Relaxed point defects in Y4C5 (Pbam)

Each is one defect in a periodic cell, named by the atoms that it adds and removes. Nearby atoms may have rearranged, and its site needn't be the most stable one. Unless it was free, the lattice is the bulk crystal's, which may come from another functional.

H in place of one C atom (C39HY32), relaxed in r2SCAN:
72
Lattice="-6.5918 0 7.3465 0 0 -14.6931 0 -11.9634 0" pbc="T T T"
Y -1.556 -11.45 -12.856
C -0.857 -9.121 -12.856
C -0.804 -7.792 -12.856
Y -2.579 -8.331 -11.018
Y -0.657 -2.352 -11.04
Y -1.539 -11.459 -9.189
C -3.776 -10.084 -9.185
C -0.865 -9.131 -9.195
C -4.238 -8.844 -9.182
C -0.773 -7.806 -9.188
Y -1.733 -5.472 -9.192
C -2.412 -3.14 -9.182
C -2.51 -1.822 -9.2
Y -4.918 -0.542 -9.202
Y -0.706 -2.351 -7.353
Y -5.861 -9.644 -7.338
Y -2.574 -8.333 -7.35
C -3.396 -5.972 -7.343
Y -4.012 -3.638 -7.332
C -6.474 -0.015 -7.331
Y -1.552 -11.458 -5.51
C -3.763 -10.099 -5.51
C -0.869 -9.126 -5.51
C -4.231 -8.855 -5.51
C -0.78 -7.802 -5.51
Y -4.912 -6.572 -5.51
Y -1.744 -5.471 -5.51
H -6.54 -3.727 -5.51
C -2.399 -3.145 -5.51
C -5.64 -3.037 -5.51
C -2.524 -1.824 -5.51
Y -4.932 -0.612 -5.51
Y -5.861 -9.644 -3.682
Y -2.574 -8.333 -3.67
C -3.396 -5.972 -3.677
Y -4.012 -3.638 -3.688
Y -0.706 -2.351 -3.666
C -6.474 -0.015 -3.689
Y -1.539 -11.459 -1.83
C -3.776 -10.084 -1.834
C -0.865 -9.131 -1.825
C -4.238 -8.844 -1.838
C -0.773 -7.806 -1.832
Y -4.958 -6.517 -1.839
Y -1.733 -5.472 -1.828
C -6.103 -4.096 -1.831
C -2.412 -3.14 -1.838
C -5.627 -2.858 -1.819
C -2.51 -1.822 -1.82
Y -4.918 -0.542 -1.817
C -6.495 -11.945 0
Y -5.88 -9.625 -0.009
Y -2.579 -8.331 -0.002
C -3.403 -5.981 0.012
Y -3.994 -3.627 0.009
Y -0.657 -2.352 0.02
C -3.747 -10.078 1.837
C -4.252 -8.859 1.837
Y -4.978 -6.521 1.837
Y -1.824 -5.508 1.837
C -6.084 -4.093 1.837
C -2.379 -3.151 1.837
C -5.651 -2.844 1.837
C -2.568 -1.831 1.837
Y -4.934 -0.535 1.837
C -6.495 -11.945 3.673
Y -5.88 -9.625 3.682
C -3.403 -5.981 3.662
Y -3.994 -3.627 3.664
Y -4.958 -6.517 5.512
C -6.103 -4.096 5.504
C -5.627 -2.858 5.492
